Relaxed structures from a DFT study of the aqueous oxidation of the Si-Si bond of Si(SiH3)2(OH)-SiH3 (a cluster model of silicon) by Br2; 3 further explicit waters, one-step oxidation

They can include metastable forms and fragments. Learned potentials proposed many of the starting structures.

The reactants' complex (2 Br, 16 H, 4 O and 4 Si atoms, singlet), relaxed in B3LYP-D4 in a continuum of water:
26
pbc="F F F"
O -0.339 0.727 -0.122
Si 1.085 -0.19 -0.057
Si 2.723 0.952 1.189
Si 1.845 -0.557 -2.254
Si 0.538 -2.234 0.963
Br -1.382 1.313 2.126
Br -2.333 1.825 4.25
O -0.087 3.029 -1.36
O -2.594 -0.584 -1.103
O -3.55 -2.038 1.059
H -1.819 -0.064 -0.794
H 4.005 0.203 1.114
H 2.325 1.078 2.616
H 2.933 2.316 0.633
H 0.812 -1.27 -3.051
H 3.081 -1.384 -2.217
H 2.153 0.734 -2.924
H 0.084 -2.034 2.363
H 1.758 -3.085 0.97
H -0.532 -2.932 0.205
H -0.395 3.782 -0.829
H -0.616 3.066 -2.173
H -3.235 0.076 -1.408
H -3.204 -1.527 0.29
H -2.982 -2.821 1.105
H -0.278 1.616 -0.59

The products' complex (2 Br, 16 H, 4 O and 4 Si atoms, singlet), relaxed in B3LYP-D4 in a continuum of water:
26
pbc="F F F"
O 0.444 1.185 -0.154
Si 0.858 0.615 -1.635
Si 2.367 -1.188 -1.515
Si -1.018 0.559 -3.051
Si 0.85 2.02 1.208
Br -0.954 -2.199 -0.849
Br 2.167 2.307 -2.572
O -1.381 -0.303 2.988
O -2.655 0.023 0.85
O 0.386 -1.859 2.119
H -0.614 -0.961 2.689
H 2.072 -2.187 -2.57
H 2.344 -1.825 -0.176
H 3.745 -0.67 -1.747
H -0.951 -0.615 -3.956
H -2.282 0.548 -2.277
H -1.007 1.788 -3.892
H 1.572 1.122 2.141
H -0.399 2.503 1.836
H 1.716 3.17 0.857
H -2.488 0.9 0.466
H -1.938 -0.756 3.647
H -2.204 -0.615 0.242
H -1.96 -0.127 2.127
H 0.083 -2.02 1.191
H 1.247 -1.416 2.034

A reactant or product on its own (1 Br, 7 H, 1 O and 3 Si atoms, singlet), relaxed in B3LYP-D4 in a continuum of water:
12
pbc="F F F"
O -0.686 -1.429 -1.341
Si 0.213 -0.446 -0.362
Si -0.342 -0.666 1.912
Si 0.16 1.697 -1.313
Br 2.414 -1.108 -0.471
H -0.872 -2.341 -1.065
H -1.751 -0.25 2.138
H 0.565 0.193 2.712
H -0.173 -2.086 2.315
H -1.227 2.226 -1.305
H 0.662 1.623 -2.709
H 1.037 2.587 -0.511
